Relaxed crystal structures

TlFe3(SO4)2(OH)6 (R-3m), relaxed in r2SCAN:
{"group": "R-3m", "cell": {"a": 7.351, "c": 17.592}, "sites": [["Tl", "3a", 0, 0, 0], ["Fe", "9d", 0.5, 0, 0.5], ["H", "18h", 0.138, 0.862, 0.5555], ["S", "6c", 0, 0, 0.3057], ["O", "6c", 0, 0, 0.3889], ["O", "18h", 0.1099, 0.8901, 0.7232], ["O", "18h", 0.1279, 0.8721, 0.1374]]}

FeSO4·H2O (C2/c), relaxed in r2SCAN:
{"group": "C2/c", "cell": {"a": 6.992, "b": 7.635, "c": 7.753, "beta": 118.23}, "sites": [["Fe", "4b", 0, 0.5, 0], ["S", "4e", 0, 0.1596, 0.25], ["O", "8f", 0.1684, 0.0507, 0.4018], ["O", "8f", 0.1029, 0.2746, 0.1607], ["O", "4e", 0, 0.6424, 0.25], ["H", "8f", 0.1286, 0.7175, 0.2933]]}

Li2Fe(SO4)2 (P21/c), relaxed in r2SCAN:
{"group": "P2_1/c", "cell": {"a": 4.997, "b": 8.15, "c": 8.804, "beta": 121.96}, "sites": [["Fe", "2a", 0, 0, 0], ["Li", "4e", 0.0049, 0.6342, 0.0997], ["S", "4e", 0.3389, 0.3046, 0.3056], ["O", "4e", 0.1804, 0.4189, 0.1548], ["O", "4e", 0.208, 0.1365, 0.251], ["O", "4e", 0.293, 0.3516, 0.4529], ["O", "4e", 0.6835, 0.3042, 0.3753]]}

Ca3Fe(SO4)4 (Pmm2), relaxed in r2SCAN:
{"group": "Pmm2", "cell": {"a": 6.916, "b": 6.922, "c": 6.137}, "sites": [["Fe", "1a", 0, 0, 0.355], ["Ca", "1b", 0, 0.5, 0.8262], ["Ca", "1c", 0.5, 0, 0.6258], ["Ca", "1d", 0.5, 0.5, 0.1231], ["S", "1c", 0.5, 0, 0.1324], ["S", "1d", 0.5, 0.5, 0.6249], ["S", "1a", 0, 0, 0.828], ["S", "1b", 0, 0.5, 0.3211], ["O", "2h", 0.5, 0.1714, -0.0115], ["O", "2h", 0.5, 0.328, 0.483], ["O", "2g", 0, 0.1711, 0.97], ["O", "2g", 0, 0.3264, 0.4632], ["O", "2e", 0.327, 0, 0.2759], ["O", "2f", 0.3294, 0.5, 0.7695], ["O", "2e", 0.1673, 0, 0.6748], ["O", "2f", 0.1706, 0.5, 0.1774]]}

Cs2Fe(SO4)2 (C2/m), relaxed in r2SCAN:
{"group": "C2/m", "cell": {"a": 9.337, "b": 5.537, "c": 9.019, "beta": 89.72}, "sites": [["Fe", "2a", 0, 0, 0], ["Cs", "4i", 0.6848, 0, 0.325], ["S", "4i", 0.3491, 0, 0.1716], ["O", "4i", 0.2227, 0, 0.0754], ["O", "4i", 0.3075, 0, 0.3303], ["O", "8j", 0.4381, 0.2198, 0.146]]}

Cd3Fe(SO4)4 (Pm), relaxed in r2SCAN:
{"group": "Pm", "cell": {"a": 6.634, "b": 6.424, "c": 6.779, "beta": 90.19}, "sites": [["Fe", "1a", 0.085, 0, 0.06], ["Cd", "1a", 0.6085, 0, 0.5963], ["Cd", "1b", 0.7189, 0.5, 0.2012], ["Cd", "1b", 0.2197, 0.5, 0.7134], ["S", "1a", 0.1046, 0, 0.632], ["S", "1a", 0.5936, 0, 0.1336], ["S", "1b", 0.1898, 0.5, 0.1987], ["S", "1b", 0.6886, 0.5, 0.7044], ["O", "2c", 0.1023, 0.1813, 0.7711], ["O", "2c", 0.6057, 0.1835, 0.267], ["O", "1a", 0.2823, 0, 0.5061], ["O", "1a", 0.7654, 0, 0.9936], ["O", "1a", 0.9257, 0, 0.5054], ["O", "1a", 0.4034, 0, 1.0218], ["O", "2c", 1.0561, 0.3124, 0.18], ["O", "2c", 0.5497, 0.3177, 0.7029], ["O", "1b", 0.8231, 0.5, 0.532], ["O", "1b", 0.3412, 0.5, 1.0395], ["O", "1b", 0.2936, 0.5, 0.3899], ["O", "1b", 0.8138, 0.5, 0.8834]]}

CaCd2Fe(SO4)4 (Pm), relaxed in r2SCAN:
{"group": "Pm", "cell": {"a": 6.565, "b": 6.516, "c": 6.845, "beta": 90.04}, "sites": [["Fe", "1a", 0.085, 0, 0.06], ["Cd", "1a", 0.6059, 0, 0.6019], ["Cd", "1b", 0.7168, 0.5, 0.1995], ["Ca", "1b", 0.218, 0.5, 0.7192], ["S", "1a", 0.1013, 0, 0.6378], ["S", "1a", 0.595, 0, 0.1381], ["S", "1b", 0.1931, 0.5, 0.2], ["S", "1b", 0.691, 0.5, 0.7033], ["O", "2c", 0.0984, 0.1785, 0.7732], ["O", "2c", 0.6077, 0.1819, 0.2687], ["O", "1a", 0.2816, 0, 0.5123], ["O", "1a", 0.7673, 0, 0.9972], ["O", "1a", 0.9227, 0, 0.5093], ["O", "1a", 0.4031, 0, 0.0264], ["O", "2c", 0.0584, 0.3151, 0.1761], ["O", "2c", 0.5508, 0.3202, 0.7022], ["O", "1b", 0.8271, 0.5, 0.5322], ["O", "1b", 0.3515, 0.5, 0.0466], ["O", "1b", 0.2889, 0.5, 0.3924], ["O", "1b", 0.8177, 0.5, 0.8805]]}

Cd3Fe(SO4)4 (Pm), relaxed in PBEsol:
{"group": "Pm", "cell": {"a": 6.644, "b": 6.377, "c": 6.811, "beta": 90.2}, "sites": [["Fe", "1a", 0.085, 0, 0.056], ["Cd", "1a", 0.6078, 0, 0.5906], ["Cd", "1b", 0.7221, 0.5, 0.1988], ["Cd", "1b", 0.2226, 0.5, 0.7117], ["S", "1a", 0.1041, 0, 0.6331], ["S", "1a", 0.5934, 0, 0.1326], ["S", "1b", 0.1884, 0.5, 0.1969], ["S", "1b", 0.6874, 0.5, 0.7031], ["O", "2c", 0.1021, 0.1831, 0.7735], ["O", "2c", 0.6054, 0.1856, 0.2674], ["O", "1a", 0.2815, 0, 0.506], ["O", "1a", 0.7662, 0, 0.9932], ["O", "1a", 0.9243, 0, 0.5069], ["O", "1a", 0.402, 0, 0.0214], ["O", "2c", 0.0534, 0.3099, 0.1775], ["O", "2c", 0.5467, 0.3157, 0.7016], ["O", "1b", 0.8224, 0.5, 0.5309], ["O", "1b", 0.3407, 0.5, 0.0382], ["O", "1b", 0.291, 0.5, 0.3889], ["O", "1b", 0.8125, 0.5, 0.8825]]}

FeSO4·H2O (C2/c), relaxed in PBEsol:
{"group": "C2/c", "cell": {"a": 6.822, "b": 7.776, "c": 7.701, "beta": 117.47}, "sites": [["Fe", "4b", 0, 0.5, 0], ["S", "4e", 0, 0.1653, 0.25], ["O", "8f", 0.169, 0.0581, 0.4045], ["O", "8f", 0.111, 0.2792, 0.1628], ["O", "4e", 0, 0.6363, 0.25], ["H", "8f", 0.1344, 0.7108, 0.2923]]}
